Relaxed structures: Fm-3m Xe(100) on I4/mmm Ca4Bi2O(001)

5 cells of Xe(100) on 4 of Ca4Bi2O(001), with [031] along [010]; the film is strained by −2.4% and −2.4% in the plane and +3.3% along its normal. The learned potential PET-MAD placed the film on the substrate, for up to three pairs of terminations. DFT then relaxed up to 6 Å on each side of the interface, with the rest of the substrate held and the rest of the film rigid, and the same atoms of each slab alone.

The interface (Bi24Ca48O12Xe30), relaxed in r2SCAN+rVV10:
114
Lattice="9.4436 0 0 0 9.4436 0 0 0 56" pbc="T T F"
Ca 4.719 0 7.263
Ca 9.441 0 7.263
Ca 4.719 4.722 7.263
Ca 9.441 4.722 7.263
Bi 2.355 2.361 7.406
Bi 7.077 2.361 7.406
Bi 2.355 7.083 7.406
Bi 7.077 7.083 7.406
O 4.721 4.72 9.724
O 9.442 4.72 9.724
O 4.721 9.442 9.724
O 9.442 9.442 9.724
Ca 2.358 -0.001 9.788
Ca 7.08 -0.001 9.788
Ca 0 2.36 9.789
Ca 4.721 2.36 9.789
Ca 2.358 4.721 9.788
Ca 7.08 4.721 9.788
Ca 0 7.082 9.789
Ca 4.721 7.082 9.789
Bi 2.361 2.361 12.107
Bi 7.083 2.361 12.107
Bi 2.361 7.083 12.107
Bi 7.083 7.083 12.107
Ca 0 0 12.478
Ca 4.722 0 12.478
Ca 0 4.722 12.478
Ca 4.722 4.722 12.478
Ca 2.361 2.361 15.336
Ca 7.083 2.361 15.336
Ca 2.361 7.083 15.336
Ca 7.083 7.083 15.336
Bi 0 0 15.708
Bi 4.722 0 15.708
Bi 0 4.722 15.708
Bi 4.722 4.722 15.708
Ca 2.361 0 18.024
Ca 7.083 0 18.024
Ca 0 2.361 18.024
O 2.361 2.361 18.024
Ca 4.722 2.361 18.024
O 7.083 2.361 18.024
Ca 2.361 4.722 18.024
Ca 7.083 4.722 18.024
Ca 0 7.083 18.024
O 2.361 7.083 18.024
Ca 4.722 7.083 18.024
O 7.083 7.083 18.024
Bi 0 0 20.34
Bi 4.722 0 20.34
Bi 0 4.722 20.34
Bi 4.722 4.722 20.34
Ca 2.361 2.361 20.711
Ca 7.083 2.361 20.711
Ca 2.361 7.083 20.711
Ca 7.083 7.083 20.711
Ca 0 0 23.569
Ca 4.722 0 23.569
Ca 0 4.722 23.569
Ca 4.722 4.722 23.569
Bi 2.361 2.361 23.941
Bi 7.083 2.361 23.941
Bi 2.361 7.083 23.941
Bi 7.083 7.083 23.941
O 0.001 0 26.334
Ca 2.36 0.001 26.284
O 4.722 0 26.344
Ca -0.001 2.36 26.284
Ca 4.722 2.36 26.284
O 0.001 4.721 26.344
Ca 2.36 4.722 26.284
O 4.722 4.721 26.345
Ca 7.084 4.721 26.284
Ca 0.002 7.084 26.284
Ca 4.723 7.084 26.284
Ca 7.084 9.442 26.284
Bi 2.355 2.366 28.642
Bi 7.078 2.354 28.641
Bi 2.367 7.089 28.642
Bi 7.09 7.077 28.641
Ca 0.001 0 28.829
Ca 4.723 0 28.824
Ca 0.001 4.721 28.824
Ca 4.723 4.721 28.815
Xe 9.441 9.411 32.307
Xe 1.862 5.56 32.748
Xe 3.84 1.844 32.768
Xe 7.56 3.788 32.799
Xe 5.574 7.514 32.775
Xe 6.651 0.883 35.849
Xe 0.956 2.763 35.865
Xe 4.72 4.665 35.929
Xe 8.497 6.574 35.853
Xe 2.805 8.457 35.886
Xe 3.776 1.837 39.03
Xe 7.553 3.726 39.03
Xe 1.887 5.614 39.03
Xe 5.665 7.503 39.03
Xe 9.442 9.392 39.03
Xe 6.609 0.893 42.192
Xe 0.943 2.781 42.192
Xe 4.72 4.67 42.192
Xe 8.498 6.559 42.192
Xe 2.832 8.448 42.192
Xe 3.773 1.82 45.408
Xe 7.55 3.709 45.408
Xe 1.884 5.598 45.408
Xe 5.661 7.487 45.408
Xe 9.439 9.375 45.408
Xe 6.599 0.888 48.669
Xe 0.933 2.777 48.669
Xe 4.71 4.666 48.669
Xe 8.488 6.554 48.669
Xe 2.822 8.443 48.669

The strained slab of Fm-3m Xe(100) alone (Xe30), relaxed in r2SCAN+rVV10:
30
Lattice="9.4436 0 0 0 9.4436 0 0 0 30.24" pbc="T T F"
Xe 3.769 1.821 7.075
Xe 7.548 3.713 7.068
Xe 1.883 5.599 7.068
Xe 5.658 7.489 7.069
Xe 9.436 9.379 7.07
Xe 6.607 0.884 10.315
Xe 0.939 2.773 10.313
Xe 4.717 4.661 10.312
Xe 8.495 6.55 10.309
Xe 2.829 8.438 10.313
Xe 3.779 1.833 13.534
Xe 7.557 3.721 13.534
Xe 1.891 5.61 13.534
Xe 5.668 7.499 13.534
Xe 0.002 9.388 13.534
Xe 6.613 0.888 16.695
Xe 0.946 2.777 16.695
Xe 4.724 4.666 16.695
Xe 8.501 6.555 16.695
Xe 2.835 8.443 16.695
Xe 3.776 1.816 19.911
Xe 7.553 3.705 19.911
Xe 1.887 5.594 19.911
Xe 5.665 7.482 19.911
Xe 9.442 9.371 19.911
Xe 6.602 0.884 23.172
Xe 0.936 2.773 23.172
Xe 4.714 4.661 23.172
Xe 8.491 6.55 23.172
Xe 2.825 8.439 23.172
